Relaxed surfaces of YLaAl2O6 (P21/m)

Miller indices refer to the conventional cell with roughly a = 5.3 Å, b = 7.5 Å, c = 5.3 Å, beta = 90.2°. A slab's termination, or an adsorbate's site, needn't be the most stable one. Unless it was free, the lattice is the bulk crystal's, which may come from another functional.

A (12-1) slab (16 Al, 8 La, 48 O and 8 Y atoms), relaxed in r2SCAN:
80
Lattice="7.4749 0 0 0.0188 10.6416 0 0 0 25.8643" pbc="T T F"
O 5.429 0.288 8.018
O 2.03 2.219 7.997
O 5.806 5.628 7.994
O 1.828 7.569 7.987
La 7.422 1.243 8.764
La 3.764 6.585 8.779
O 7.438 9.227 8.757
O 7.476 3.709 8.924
O 3.751 4.113 8.95
Y 0.02 6.695 8.94
Y 3.678 1.206 9.02
Al 1.907 3.701 9.032
Al 5.657 4.137 9.025
O 3.711 9.235 9.043
Al 1.796 9.049 9.05
Al 5.614 9.447 9.062
O 1.79 0.102 9.933
O 1.678 5.413 9.938
O 5.426 2.421 9.966
O 5.722 7.753 9.977
O 2.092 2.794 10.597
O 5.689 5.043 10.591
O 1.651 8.12 10.606
O 5.774 10.349 10.617
O 3.723 6.541 11.334
Y 3.827 4.024 11.501
O 3.722 1.02 11.583
Al 1.853 1.217 11.579
Al 5.597 1.281 11.584
O 7.467 1.449 11.594
La 0.079 3.906 11.593
Al 1.874 6.546 11.597
Al 5.579 6.597 11.594
La 3.664 9.193 11.623
Y 7.377 9.184 11.705
O 7.465 6.583 11.769
O 5.379 2.826 12.666
O 2.078 4.988 12.675
O 5.551 8.137 12.674
O 1.653 10.303 12.666
O 5.803 0.153 13.199
O 1.905 2.32 13.19
O 5.378 5.469 13.189
O 2.077 7.631 13.198
O 7.466 3.874 14.095
Y 0.079 1.273 14.159
La 3.792 1.264 14.241
Al 1.877 3.86 14.27
Al 5.582 3.911 14.268
La 7.377 6.551 14.271
O 7.464 9.008 14.27
Al 1.859 9.176 14.28
Al 5.603 9.24 14.285
O 3.735 9.437 14.282
Y 3.629 6.433 14.363
O 3.734 3.916 14.53
O 1.682 0.108 15.248
O 5.805 2.337 15.258
O 1.767 5.414 15.273
O 5.364 7.663 15.267
O 1.734 2.704 15.887
O 5.778 5.044 15.926
O 2.03 8.036 15.899
O 5.666 10.355 15.931
Al 1.842 1.01 16.802
O 3.745 1.221 16.821
Al 5.66 1.408 16.814
Al 1.799 6.32 16.839
Al 5.549 6.756 16.833
Y 3.778 9.25 16.844
Y 7.436 3.762 16.924
O 3.705 6.344 16.915
O 7.455 6.748 16.941
O 0.018 1.23 17.107
La 3.692 3.872 17.085
La 0.034 9.214 17.1
O 2.027 10.169 17.846
O 5.629 2.888 17.877
O 1.65 4.829 17.87
O 5.426 8.238 17.867

A (121) slab (16 Al, 8 La, 48 O and 8 Y atoms), relaxed in r2SCAN with the first 32 atoms held:
80
Lattice="7.5574 0 0 -0.0186 10.5832 0 0 0 26.0835" pbc="T T F"
O 0.002 3.941 11.343
Y 3.646 1.411 11.646
La 7.515 1.403 11.654
Al 1.894 3.984 11.719
Al 5.673 3.984 11.719
O -0.002 8.899 11.677
Al 1.885 9.276 11.719
Al 5.663 9.276 11.719
Y 0.142 6.557 11.792
La 3.83 6.565 11.784
O 3.771 9.652 11.761
O 3.786 4.026 12.095
O 1.734 2.516 12.894
O 5.974 5.489 12.863
O 2.054 7.807 12.894
O 5.991 0.088 12.972
O 1.585 5.24 13.112
O 5.842 2.812 13.19
O 5.504 8.104 13.19
O 1.583 10.423 13.221
O 3.79 1.302 13.988
O 3.786 6.259 14.323
La 3.727 9.347 14.299
Y 7.415 9.355 14.292
Al 1.903 1.344 14.365
Al 5.682 1.344 14.365
La 0.061 3.925 14.43
Y 3.93 3.917 14.438
Al 1.894 6.636 14.365
Al 5.673 6.636 14.365
O 0.002 7.012 14.406
O 0.017 1.387 14.741
O 5.73 3.025 8.078
O 1.678 4.929 8.098
O 5.595 8.331 8.09
O 1.924 10.202 8.112
La 3.766 4.013 8.805
O 3.746 6.527 8.823
O 3.844 1.151 8.986
La 0.034 9.203 8.99
Al 1.942 1.109 9.136
O 0.084 1.557 9.081
Al 5.67 1.553 9.147
Y 7.5 4.012 9.056
Y 3.835 9.31 9.079
Al 1.905 6.417 9.15
O 7.53 6.666 9.237
Al 5.575 6.845 9.153
O 5.559 5.15 10.08
O 2.103 8.109 10.093
O 5.8 10.474 10.106
O 2.173 2.762 10.193
O 5.398 7.847 10.617
O 1.821 0.206 10.682
O 5.417 2.476 10.68
O 1.971 5.485 10.67
O 2.159 2.852 15.404
O 5.755 5.123 15.402
O 5.586 10.426 15.414
O 2.16 8.064 15.467
O 5.403 2.566 15.891
O 2.017 0.178 16.004
O 1.757 5.437 15.977
O 5.454 7.803 15.991
O 0.028 9.245 16.846
Al 1.906 3.775 16.937
Al 5.634 4.219 16.948
Al 1.982 9.066 16.931
Al 5.652 9.495 16.933
Y 0.076 1.316 17.027
O 7.492 3.772 17.003
Y 3.722 6.602 17.004
O 3.732 4.178 17.098
La 7.523 6.708 17.094
La 3.81 1.316 17.278
O 3.811 9.384 17.261
O 5.898 0.399 17.985
O 1.846 2.303 18.006
O 5.634 5.709 17.972
O 1.962 7.581 17.993

A (001) slab (8 Al, 4 La, 24 O and 4 Y atoms), relaxed in r2SCAN with the first 16 atoms held:
40
Lattice="5.3214 0 0 0 7.4921 0 0 0 25.9742" pbc="T T F"
O 2.753 5.619 11.399
Al 2.602 0 11.686
Y 0.115 1.873 11.659
Al 2.602 3.746 11.686
Y 5.089 5.619 11.712
O 2.452 1.873 11.973
O 1.089 4.042 12.846
O 1.089 7.196 12.846
O 3.801 3.956 13.128
O 3.801 7.283 13.128
O 5.271 1.873 13.948
Al 5.234 0 14.34
Al 5.234 3.746 14.34
La 2.472 5.619 14.31
La 2.675 1.873 14.369
O 5.197 5.619 14.731
O 3.727 3.819 8.041
O 3.727 7.419 8.041
O 0.139 1.873 8.75
La 2.708 1.873 8.828
La 2.648 5.619 8.944
Al 5.151 0.062 9.175
Al 5.151 3.684 9.175
O 0.002 5.619 9.299
O 1.438 0.149 10.15
O 1.438 3.597 10.15
O 4.146 0.279 10.645
O 4.146 3.467 10.645
O 1.388 0.176 15.444
O 1.388 3.57 15.444
O 3.996 0.215 15.885
O 3.996 3.531 15.885
Al 2.302 0.057 16.991
Al 2.302 3.689 16.991
O 2.746 5.619 17.049
Y 5.084 5.619 17.001
Y 5.079 1.873 17.183
O 2.726 1.873 17.429
O 0.72 3.798 17.897
O 0.72 7.44 17.897

A (100) slab (8 Al, 4 La, 24 O and 4 Y atoms), relaxed in r2SCAN with the first 16 atoms held:
40
Lattice="5.3082 0 0 0 7.4921 0 0 0 25.9962" pbc="T T F"
La 2.538 1.873 11.539
O 0.201 5.619 11.494
Al 5.221 0 11.641
Al 5.221 3.746 11.641
La 2.595 5.619 11.743
O 4.932 1.873 11.788
O 1.341 0.21 12.855
O 1.341 3.537 12.855
O 4.043 4.042 13.141
O 4.043 7.196 13.141
Y 5.22 1.873 14.128
Al 2.537 0 14.301
O 2.929 1.873 14.269
Al 2.537 3.746 14.301
O 2.145 5.619 14.334
Y 5.163 5.619 14.475
O 4.34 3.852 8.063
O 4.34 7.386 8.063
Y 5.088 1.873 8.829
O 2.781 1.873 8.868
O 2.252 5.619 8.869
Al 2.777 3.785 9.018
Al 2.777 7.453 9.018
Y 5.274 5.619 9.075
O 1.114 0.24 10.04
O 1.114 3.506 10.04
O 3.753 3.895 10.537
O 3.753 7.343 10.537
O 0.999 0.295 15.352
O 0.999 3.451 15.352
O 3.687 3.946 15.873
O 3.687 7.292 15.873
Al 5.296 0.066 16.818
Al 5.296 3.68 16.818
O 0.027 5.619 16.828
La 2.451 1.873 16.937
O 4.85 1.873 17.063
La 2.424 5.619 17.284
O 1.394 0.058 17.973
O 1.394 3.688 17.973

A (120) slab (16 Al, 8 La, 48 O and 8 Y atoms), relaxed in r2SCAN with the first 29 atoms held:
80
Lattice="5.3082 0 0 -0.1168 13.0148 0 0 0 27.6437" pbc="T T F"
Al 2.596 0.038 11.544
Al 2.537 6.546 11.544
O 4.932 3.412 11.629
La 2.536 9.883 11.603
O 1.09 1.157 11.97
O 3.733 7.849 12.206
O 3.792 1.1 12.548
O 1.031 7.324 12.454
Y 5.22 5.326 12.976
Al 5.221 2.214 13.076
O 2.929 5.441 13.057
Al 5.162 8.721 13.076
O 2.087 12.001 13.095
Y 5.105 12.116 13.176
O 1.341 3.327 13.604
O 3.985 10.118 13.698
O 1.283 9.593 13.946
O 4.043 3.27 14.181
O 0.201 1.015 14.523
La 2.48 7.56 14.549
Al 2.537 4.389 14.607
Al 2.479 10.897 14.607
La 2.595 1.219 14.666
O 4.873 7.763 14.692
O 1.031 5.508 15.033
O 3.675 12.2 15.269
O 0.973 11.675 15.517
O 3.733 5.451 15.611
Y 5.161 9.677 16.039
O 2.295 1.14 7.439
O 2.868 7.664 7.463
La 2.473 5.711 8.333
La 2.528 12.147 8.262
O 0.191 5.778 8.636
O 4.826 12.229 8.647
Al 2.521 2.285 8.68
Al 2.54 8.803 8.683
O 1.277 9.984 8.849
O 3.672 3.579 9.017
O 1.028 2.963 9.374
O 3.937 9.594 9.409
Al 5.169 4.416 9.872
Al -0.062 10.857 9.871
O 3.001 1.133 10.008
O 2.137 7.658 10.042
Y 5.246 0.904 10.074
Y 5.185 7.575 10.185
O 1.334 12.051 10.475
O 3.942 5.723 10.66
O 1.278 5.272 10.94
O 3.999 11.929 11.146
O 0.196 9.682 11.437
La 2.531 3.317 11.501
Al 5.191 0.039 16.104
Y 5.177 3.392 16.149
Al 5.195 6.55 16.099
O 2.131 3.314 16.195
O 2.909 9.795 16.206
O 1.267 7.718 16.639
O 4.038 1.446 16.696
O 1.268 0.937 17.07
O 4.012 7.574 17.25
O 0.247 5.32 17.506
O 4.725 11.986 17.615
Al 2.555 2.209 17.808
La 2.619 5.559 17.822
Al 2.52 8.718 17.797
La 2.358 11.965 17.756
O 1.037 9.846 18.182
O 3.804 3.483 18.304
O 1.078 3.045 18.813
O 3.791 9.692 18.918
O 3.034 0.909 19.037
Y 5.186 0.968 19.012
Al 5.18 4.328 18.985
Al 5.103 10.853 18.964
O 2.05 7.467 19.095
Y 5.211 7.625 19.149
O 4.692 5.693 19.912
O 0.458 12.129 19.903

A (11-1) slab (16 Al, 8 La, 48 O and 8 Y atoms), relaxed in r2SCAN with the first 31 atoms held:
80
Lattice="7.4749 0 0 -3.7281 8.391 0 0 0 29.0547" pbc="T T F"
O -1.632 6.955 12.042
O -0.005 2.607 12.152
O 5.504 4.305 12.478
Y 3.832 0.035 12.627
La -3.645 8.385 12.708
O 2.116 4.03 13.024
O 2.096 1.38 13.462
O 3.733 6.1 13.545
Al -1.873 5.839 13.598
Al 1.864 5.839 13.598
O 5.36 1.906 13.733
O -0.005 5.577 13.65
O 1.612 7.647 14.171
La -0.102 3.292 14.487
Y 3.624 3.252 14.568
O -1.776 7.372 14.717
O -0.013 0.679 15.043
O 5.36 4.723 15.153
Al 1.855 0.792 15.284
Al 5.592 0.792 15.284
O 2.096 5.253 15.416
O 3.723 0.905 15.526
O 1.757 2.604 15.852
Y 3.832 6.724 16.001
La 0.083 6.683 16.082
O 5.844 2.329 16.398
O 2.096 8.069 16.836
O -0.013 4.398 16.919
O 3.723 3.876 17.024
Al 1.855 4.137 16.971
Al 5.592 4.137 16.971
O 2.115 2.589 8.123
O -0.111 3.88 8.119
O 4.264 4.654 8.085
Y 3.705 6.799 8.061
O -2.189 8.178 8.491
O 6.021 0.203 8.61
Al 1.55 4.178 8.651
Al -1.646 4.345 8.766
O 1.885 5.892 8.99
La 3.832 1.53 9.122
Y 0.253 1.634 9.155
O -1.513 5.726 9.823
O 5.732 3.019 9.995
Al -1.773 7.525 10.206
Al 1.857 7.52 10.175
O 0.048 7.863 10.236
O 3.749 7.179 10.321
O 1.579 3.687 10.418
O 1.607 0.954 10.815
La 3.652 4.956 11.111
O 5.742 0.66 11.344
Y -0.07 4.995 11.354
O 3.723 2.36 11.583
O 1.648 6.411 11.77
Al 1.866 2.473 11.895
Al 5.595 2.457 11.855
O 1.694 0.194 17.1
O -2.119 5.927 17.52
Y -0.017 1.481 17.814
La 3.665 1.552 17.814
O 1.92 5.674 18.055
O 1.666 2.945 18.409
O -0.04 7.476 18.498
Al -1.914 7.428 18.695
Al 1.879 7.484 18.654
O 3.739 7.585 18.732
O -1.532 3.601 19.028
O 5.664 0.931 19.169
La 3.707 5.095 19.542
Y 0.092 5.272 19.626
O 1.499 0.886 19.921
Al 5.449 2.354 20.229
Al 1.941 2.576 20.155
O 3.719 2.669 20.243
O -1.889 6.347 20.203
O 1.93 6.797 20.384
O 1.357 4.034 20.826
La 3.486 8.301 21.173
O 6.375 1.876 21.583

A (130) slab (20 Al, 10 La, 60 O and 10 Y atoms), relaxed in r2SCAN with the first 40 atoms held:
100
Lattice="5.3082 0 0 -0.1753 17.6339 0 0 0 27.6948" pbc="T T F"
Al 2.596 1.634 11.636
Al 5.162 10.451 11.636
O 1.09 2.81 11.861
O 3.985 11.934 12.005
Y 5.22 7.09 12.127
O 0.084 15.93 12.139
O 2.929 7.217 12.187
La 2.478 16.156 12.244
O 1.283 11.461 12.341
O 3.792 2.854 12.44
Al 5.221 4.042 12.766
Al 2.479 12.859 12.766
O 1.341 5.23 13.093
O 3.675 14.257 13.191
O 2.204 0.867 13.345
La 2.48 9.563 13.288
Y 5.222 0.995 13.405
O 4.873 9.788 13.394
O 0.973 13.784 13.527
O 4.043 5.275 13.672
Al 2.537 6.451 13.897
Al 5.104 15.268 13.897
O 1.031 7.627 14.122
O 3.926 16.751 14.266
O 0.201 3.113 14.399
Y 5.161 11.906 14.388
O 2.871 12.034 14.448
La 2.595 3.339 14.505
O 1.225 16.278 14.602
O 3.733 7.671 14.701
Al 2.596 0.042 15.027
Al 5.162 8.859 15.027
O 1.283 10.047 15.353
O 3.792 1.44 15.452
La 2.421 14.38 15.549
O 2.145 5.684 15.606
Y 5.163 5.812 15.666
O 4.815 14.605 15.655
O 1.09 0.967 15.788
O 3.985 10.091 15.932
O 2.295 2.022 7.421
Al 2.576 3.384 8.418
La 2.614 0.198 8.573
O 3.878 4.504 8.682
O 2.921 13.19 8.651
O 4.945 0.333 8.92
O 2.203 9.071 8.894
O 1.112 4.146 9.077
Y 0.073 8.841 9.245
Al 5.169 5.495 9.449
Al 2.459 14.539 9.578
O 1.147 15.695 9.555
O 4.09 7.032 9.742
O 0.12 11.018 9.842
La 2.542 11.301 9.788
O 2.974 2.384 9.942
Y 5.226 2.269 10.003
O 1.249 6.708 9.993
O 3.822 15.521 10.156
Al 2.616 8.007 10.382
Al -0.148 16.849 10.371
O 1.447 0.42 10.778
La 2.527 4.854 11.023
O 3.773 9.372 10.983
O 2.033 13.705 11.133
O 4.937 4.944 11.169
O 1.034 8.93 11.305
Y 5.108 13.809 11.268
O 4.118 0.445 11.444
Al 5.19 2.454 16.125
Al 2.474 11.273 16.141
O 0.975 12.458 16.375
O 4.043 3.96 16.486
O 0.237 7.913 16.612
O 2.822 16.802 16.647
Y 5.104 16.767 16.572
La 2.597 8.204 16.844
O 1.275 3.511 16.917
O 3.637 12.502 16.934
Al 2.55 4.876 17.417
Al 5.039 13.695 17.405
O 3.739 6.301 17.689
O 4.845 1.684 17.785
Y 5.194 10.578 17.832
O 1.216 14.786 17.769
O 2.135 10.542 17.884
La 2.462 1.657 17.994
O 1.014 5.876 18.24
O 3.717 14.786 18.223
Al 5.147 7.203 18.251
Al 2.485 16.169 18.307
O 0.955 17.237 18.561
Y 5.19 3.784 18.845
O 3.032 3.85 18.885
O 4.727 8.731 18.921
O 0.046 12.52 18.904
La 2.367 12.862 18.872
O 3.504 17.392 19.241
Al 5.186 0.641 19.271
O 0.565 2.059 20.009

A (140) slab (24 Al, 12 La, 72 O and 12 Y atoms), relaxed in r2SCAN with the first 43 atoms held:
120
Lattice="5.3082 0 0 -0.2337 22.5643 0 0 0 25.8587" pbc="T T F"
O 3.733 10.228 10.972
O 1.031 9.791 11.354
O 3.616 21.371 11.367
La 2.538 5.567 11.539
O 0.084 16.806 11.524
Al 5.279 0.022 11.573
O 4.932 5.802 11.621
Al 5.162 11.304 11.573
La 2.478 17.041 11.606
O 1.4 1.237 11.778
O 3.985 12.817 11.792
O 1.283 12.38 12.173
O 4.102 1.339 12.35
Y 5.22 8.009 12.398
O 2.929 8.142 12.445
Al 2.596 2.532 12.456
Al 2.479 13.814 12.456
O 2.028 19.486 12.467
Y 5.046 19.618 12.513
O 1.09 3.724 12.562
O 3.675 15.248 12.738
O 3.792 3.826 13.134
O 0.973 14.81 13.12
Al 5.221 5.041 13.339
La 2.48 10.586 13.305
Al 5.104 16.323 13.339
O 0.026 21.825 13.29
O 4.873 10.821 13.388
La 2.419 22.06 13.373
O 1.341 6.256 13.545
O 3.926 17.837 13.558
O 1.225 17.399 13.94
O 4.043 6.358 14.116
O 2.204 1.94 14.233
Al 2.537 7.551 14.223
Y 5.161 13.028 14.165
O 2.871 13.161 14.212
Al 2.42 18.833 14.223
Y 5.222 2.073 14.28
O 1.031 8.744 14.329
O 3.616 20.267 14.505
O 3.733 8.845 14.9
O 0.914 19.829 14.887
O 4.511 11.207 7.736
O 0.222 22.422 7.76
O 0.167 7.302 8.067
O 4.857 18.572 8.084
O 3.76 2.432 8.208
La 2.427 7.09 8.192
O 1.381 13.644 8.222
La 2.541 18.233 8.165
Al 5.196 1.428 8.259
Al -0.113 12.722 8.298
O 1.228 2.454 8.776
O 2.155 9.406 8.918
O 3.932 13.843 8.882
O 2.761 20.635 8.889
Al 2.616 3.67 9.008
Y 5.205 9.494 9.027
Al 2.409 14.97 9.03
O 1.189 16.366 8.988
Y 5.009 20.63 8.966
O 3.702 5.208 9.086
O 3.7 16.384 9.434
O 1.176 4.904 9.496
La 2.494 0.521 9.612
Al 5.17 6.277 9.676
La 2.614 11.905 9.659
Al -0.139 17.543 9.69
O 0.252 11.878 9.87
O 4.87 0.825 9.951
O 1.256 18.782 10.045
O 3.94 7.742 10.061
O 1.296 7.38 10.447
O 3.914 18.864 10.578
Y 5.273 3.051 10.72
O 2.988 3.156 10.713
Al 2.519 8.793 10.714
O 2.074 14.5 10.742
Al 2.419 20.093 10.711
Y 5.096 14.574 10.813
O 0.913 21.294 10.796
O 0.196 4.305 15.017
Al 5.145 10.023 15.089
La 2.407 15.55 15.114
O 4.81 15.779 15.081
Al 5.054 21.314 15.112
La 2.603 4.403 15.169
O 4.105 0.329 15.29
O 1.171 11.39 15.344
O 1.128 22.47 15.658
O 3.937 11.319 15.779
Y 5.066 18.058 15.819
Y 5.19 7.1 15.936
O 2.836 18.183 15.924
O 2.129 6.984 15.973
Al 2.521 1.321 16.117
Al 2.587 12.554 16.112
O 1.073 13.802 16.28
O 3.88 2.679 16.374
O 1.044 2.37 16.65
Al -0.036 3.928 16.786
O 3.92 13.734 16.753
Al 5.03 15.197 16.792
O 0.116 9.344 16.851
O 4.782 20.926 16.949
O 4.02 5.337 17.005
O 1.074 16.442 17.014
La 2.354 20.635 17.05
La 2.558 9.378 17.127
Y 5.065 0.6 17.322
Y 0.053 11.989 17.326
O 1.251 5.008 17.446
O 3.858 16.396 17.47
Al 2.548 6.163 17.593
Al 2.451 17.42 17.563
O 2.94 0.414 17.7
O 2.154 11.694 17.745
O 2.854 7.612 18.444
O 2.018 18.863 18.362

A (201) slab (20 Al, 10 La, 60 O and 10 Y atoms), relaxed in r2SCAN with the first 36 atoms held:
100
Lattice="7.4921 0 0 0 11.9275 0 0 0 27.3409" pbc="T T F"
O 5.619 5.065 11.521
La 1.873 10.643 11.479
O 4.042 2.834 11.742
O 7.196 2.834 11.742
O 3.956 9.026 11.915
O 7.283 9.026 11.915
Y 5.619 7.178 12.417
O 5.619 0.787 12.562
Al 0 1.112 12.559
Al 3.746 1.112 12.559
O 1.873 1.436 12.556
Y 1.873 6.973 12.702
O 0.21 5.125 13.203
O 3.537 5.125 13.203
O 0.296 11.316 13.377
O 3.45 11.316 13.377
La 5.619 3.507 13.64
O 1.873 9.085 13.597
Al 0 9.451 13.743
Al 3.746 9.451 13.743
La 1.873 3.467 13.847
O 5.619 9.816 13.889
O 4.042 7.585 14.11
O 7.196 7.585 14.11
O 3.956 1.849 14.283
O 7.283 1.849 14.283
Y 5.619 0.001 14.785
O 5.619 5.538 14.93
Al 0 5.862 14.927
Al 3.746 5.862 14.927
O 1.873 6.186 14.924
Y 1.873 11.723 15.07
O 0.21 9.876 15.571
O 3.537 9.876 15.571
O 0.296 4.139 15.745
O 3.45 4.139 15.745
O 5.619 3.575 7.544
O 1.873 3.781 7.701
Al 3.756 3.357 8.013
Al 7.482 3.357 8.013
Y 1.873 9.325 8.295
O 0.262 7.539 8.443
O 3.484 7.539 8.443
O 1.873 11.592 8.573
O 0.116 1.782 8.711
O 3.63 1.782 8.711
La 5.619 6.105 8.929
La 1.873 5.917 9.148
Al 0.031 11.891 9.088
Al 3.715 11.891 9.088
O 5.619 0.118 9.158
O 3.957 4.392 9.437
O 7.281 4.392 9.437
O 0.004 10.067 9.411
O 3.742 10.067 9.411
Y 5.619 2.167 10.185
O 5.619 8.034 10.199
Al 3.759 8.288 10.193
Al 7.479 8.288 10.193
O 1.873 8.487 10.32
Y 1.873 2.203 10.407
O 0.224 0.428 10.829
O 3.522 0.428 10.829
O 0.236 6.546 10.971
O 3.51 6.546 10.971
O 1.873 4.335 11.151
La 5.619 10.614 11.308
Al 3.766 4.718 11.405
Al 7.472 4.718 11.405
O 1.873 1.894 15.848
La 5.619 8.294 16.005
Al 0.055 2.297 16.169
Al 3.691 2.297 16.169
La 1.873 8.228 16.342
O 4.024 0.407 16.407
O 7.214 0.407 16.407
O 5.619 2.643 16.357
O 3.985 6.688 16.571
O 7.253 6.688 16.571
O 5.619 10.429 17.133
Y 5.619 4.814 17.296
Al 0.009 10.635 17.292
Al 3.737 10.635 17.292
O 1.873 10.929 17.261
Y 1.873 4.483 17.774
O 0.355 2.478 18.022
O 3.391 2.478 18.022
O 0.02 8.866 18.08
O 3.726 8.866 18.08
La 5.619 1.111 18.297
O 1.873 6.849 18.346
Al 3.772 6.951 18.369
Al 7.466 6.951 18.369
O 3.877 5.18 18.644
O 7.361 5.18 18.644
La 1.873 0.872 18.666
O 5.619 7.336 18.836
O 4.048 11.403 19.009
O 7.19 11.403 19.009
Y 5.619 9.557 19.166
